Relaxed structures: Pm-3m LaPb3(110) on Pm-3m Ca3PN(110)

1 cell of LaPb3(110) on 1 of Ca3PN(110), with [001] along [001]; the film is strained by −4.5% and −4.5% in the plane and +6.4% along its normal. The learned potential PET-MAD placed the film on the substrate, for up to three pairs of terminations. DFT then relaxed up to 6 Å on each side of the interface, with the rest of the substrate held and the rest of the film rigid, and the same atoms of each slab alone.

The interface (21 Ca, 4 La, 7 N, 7 P and 12 Pb atoms), relaxed in r2SCAN+rVV10:
51
Lattice="4.6974 0 0 0 6.6432 0 0 0 50.4" pbc="T T F"
Ca 2.343 5.434 6.661
Ca 4.695 3.083 7.696
N 2.345 3.471 7.722
P 4.69 6.525 8.008
Ca 2.348 1.42 9.184
Ca 2.348 4.696 9.688
Ca 0 0.044 11.088
N 2.346 6.624 11.078
P 4.691 3.273 11.151
Ca 2.349 1.661 12.732
Ca 2.349 4.982 12.732
P 0 0 14.393
Ca 0 3.322 14.393
N 2.349 3.322 14.393
Ca 2.349 1.661 16.054
Ca 2.349 4.982 16.054
Ca 0 0 17.714
N 2.349 0 17.714
P 0 3.322 17.714
Ca 2.349 1.661 19.375
Ca 2.349 4.982 19.375
P 0 0 21.036
Ca 0 3.322 21.036
N 2.349 3.322 21.036
Ca 2.349 1.661 22.697
Ca 2.349 4.982 22.697
Ca 0 0.045 24.348
P 0 3.285 24.328
N 2.349 6.617 24.357
Ca 2.349 4.772 25.809
Ca 2.349 1.415 26.217
P 0.001 6.521 27.394
Ca 0.001 3.256 27.678
N 2.349 3.419 27.707
Ca 2.35 5.517 28.971
Pb 2.35 2.323 29.769
Pb 0.002 4.044 31.137
La 0.002 0.689 31.554
Pb 2.351 5.63 33.121
Pb 2.351 2.327 33.287
La 0.003 4.013 34.943
Pb 0.003 0.679 35.03
Pb 2.35 2.337 36.799
Pb 2.352 5.667 36.794
La 4.696 0.65 38.631
Pb 0.005 3.991 38.574
Pb 2.35 2.378 40.374
Pb 2.35 5.823 40.541
La 0.001 3.979 42.048
Pb 0.001 0.72 42.675
Pb 2.351 5.589 43.745

The strained slab of Pm-3m LaPb3(110) alone (4 La and 12 Pb atoms), relaxed in r2SCAN+rVV10:
16
Lattice="4.6974 0 0 0 6.6432 0 0 0 28" pbc="T T F"
Pb 2.35 2.393 7.093
Pb 0.002 4.132 7.992
La 0.002 0.661 8.8
Pb 2.351 2.468 10.306
Pb 2.351 5.656 10.447
Pb 0.002 0.637 12.246
La 0.002 3.938 12.207
Pb 2.349 2.307 13.995
Pb 2.351 5.637 13.99
La 4.695 0.62 15.827
Pb 0.004 3.961 15.77
Pb 2.349 2.348 17.57
Pb 2.349 5.793 17.737
La 0 3.948 19.244
Pb 0 0.689 19.871
Pb 2.35 5.558 20.941

The interface (21 Ca, 4 La, 7 N, 7 P and 12 Pb atoms), relaxed in r2SCAN+rVV10:
51
Lattice="4.6974 0 0 0 6.6432 0 0 0 50.4" pbc="T T F"
Ca 2.343 5.434 6.735
Ca 4.695 3.083 7.77
N 2.345 3.471 7.796
P 4.69 6.525 8.082
Ca 2.348 1.42 9.258
Ca 2.348 4.696 9.762
Ca 0 0.044 11.162
P 4.691 3.273 11.225
N 2.346 6.624 11.152
Ca 2.349 1.661 12.806
Ca 2.349 4.982 12.806
P 0 0 14.467
Ca 0 3.322 14.467
N 2.349 3.322 14.467
Ca 2.349 1.661 16.128
Ca 2.349 4.982 16.128
Ca 0 0 17.788
N 2.349 0 17.788
P 0 3.322 17.788
Ca 2.349 1.661 19.449
Ca 2.349 4.982 19.449
P 0 0 21.11
Ca 0 3.322 21.11
N 2.349 3.322 21.11
Ca 2.349 1.661 22.771
Ca 2.349 4.982 22.771
P 0 3.257 24.249
Ca 0 0.054 24.438
N 2.349 6.539 24.539
Ca 2.349 4.407 25.667
Ca 2.349 1.026 26.633
Ca 0 3.005 27.622
N 2.349 3.184 27.553
P 0 6.424 27.877
Ca 2.349 4.832 29.017
La 0.001 0.49 30.768
Pb 0.001 3.744 31.043
Pb 2.35 2.16 32.624
Pb 2.35 5.441 32.567
Pb 0.002 0.489 34.489
La 0.002 3.819 34.53
Pb 2.35 2.152 36.344
Pb 2.351 5.481 36.339
La 0.002 0.495 38.195
Pb 0.003 3.817 38.194
Pb 2.354 2.131 40.012
Pb 2.351 5.508 40.014
La 0 3.816 41.642
Pb 0.004 0.501 42.088
Pb 2.351 2.111 43.7
Pb 2.355 5.51 43.66

The strained slab of Pm-3m LaPb3(110) alone (4 La and 12 Pb atoms), relaxed in r2SCAN+rVV10:
16
Lattice="4.6974 0 0 0 6.6432 0 0 0 26.88" pbc="T T F"
Pb 0.003 3.799 6.966
La 0.004 0.478 7.426
Pb 2.353 2.243 8.841
Pb 2.353 5.359 8.844
La 0.004 3.798 10.746
Pb 0.004 0.476 10.793
Pb 2.352 2.134 12.563
Pb 2.353 5.464 12.558
La 0.003 0.477 14.414
Pb 0.005 3.8 14.413
Pb 2.355 2.113 16.231
Pb 2.353 5.49 16.233
La 0.001 3.799 17.861
Pb 0.006 0.484 18.307
Pb 2.353 2.094 19.918
Pb 2.356 5.492 19.878

The interface (21 Ca, 4 La, 7 N, 7 P and 12 Pb atoms), relaxed in r2SCAN+rVV10:
51
Lattice="4.6974 0 0 0 6.6432 0 0 0 50.4" pbc="T T F"
Ca 2.343 5.434 6.695
Ca 4.695 3.083 7.73
N 2.345 3.471 7.756
P 4.69 6.525 8.041
Ca 2.348 1.42 9.218
Ca 2.348 4.696 9.722
Ca 0 0.044 11.122
N 2.346 6.624 11.111
P 4.691 3.273 11.185
Ca 2.349 1.661 12.766
Ca 2.349 4.982 12.766
P 0 0 14.427
Ca 0 3.322 14.427
N 2.349 3.322 14.427
Ca 2.349 1.661 16.087
Ca 2.349 4.982 16.087
Ca 0 0 17.748
N 2.349 0 17.748
P 0 3.322 17.748
Ca 2.349 1.661 19.409
Ca 2.349 4.982 19.409
P 0 0 21.07
Ca 0 3.322 21.07
N 2.349 3.322 21.07
Ca 2.349 1.661 22.73
Ca 2.349 4.982 22.73
P 4.697 3.273 24.257
Ca 4.697 0.065 24.363
N 2.348 6.59 24.45
Ca 2.348 4.559 25.725
Ca 2.347 1.247 26.435
N 2.347 3.322 27.606
P 4.695 6.474 27.623
Ca 4.696 3.029 27.731
Ca 2.346 5.097 28.976
Pb 4.693 0.448 30.443
Pb 4.692 3.704 30.982
Pb 2.344 5.375 32.397
La 2.344 1.975 32.729
Pb 4.692 3.679 34.363
Pb 4.692 0.301 34.458
Pb 2.345 1.912 36.228
La 2.344 5.232 36.229
Pb 4.693 0.254 38.077
Pb 4.692 3.568 38.081
Pb 2.349 5.234 39.799
La 2.338 1.91 39.919
Pb 4.688 0.366 41.833
Pb 4.689 3.462 41.827
La 2.339 5.236 43.186
Pb 2.354 1.913 43.696

The strained slab of Pm-3m LaPb3(110) alone (4 La and 12 Pb atoms), relaxed in r2SCAN+rVV10:
16
Lattice="4.6974 0 0 0 6.6432 0 0 0 26.88" pbc="T T F"
Pb 4.686 0.37 7.045
Pb 4.684 3.74 7.036
Pb 2.336 5.373 8.52
La 2.337 2.051 9.014
Pb 4.685 0.351 10.621
Pb 4.686 3.75 10.623
Pb 2.338 2.054 12.456
La 2.337 5.374 12.457
Pb 4.686 0.396 14.305
Pb 4.685 3.71 14.309
Pb 2.342 5.375 16.027
La 2.332 2.052 16.147
Pb 4.681 0.508 18.061
Pb 4.683 3.604 18.055
La 2.332 5.378 19.414
Pb 2.347 2.055 19.924
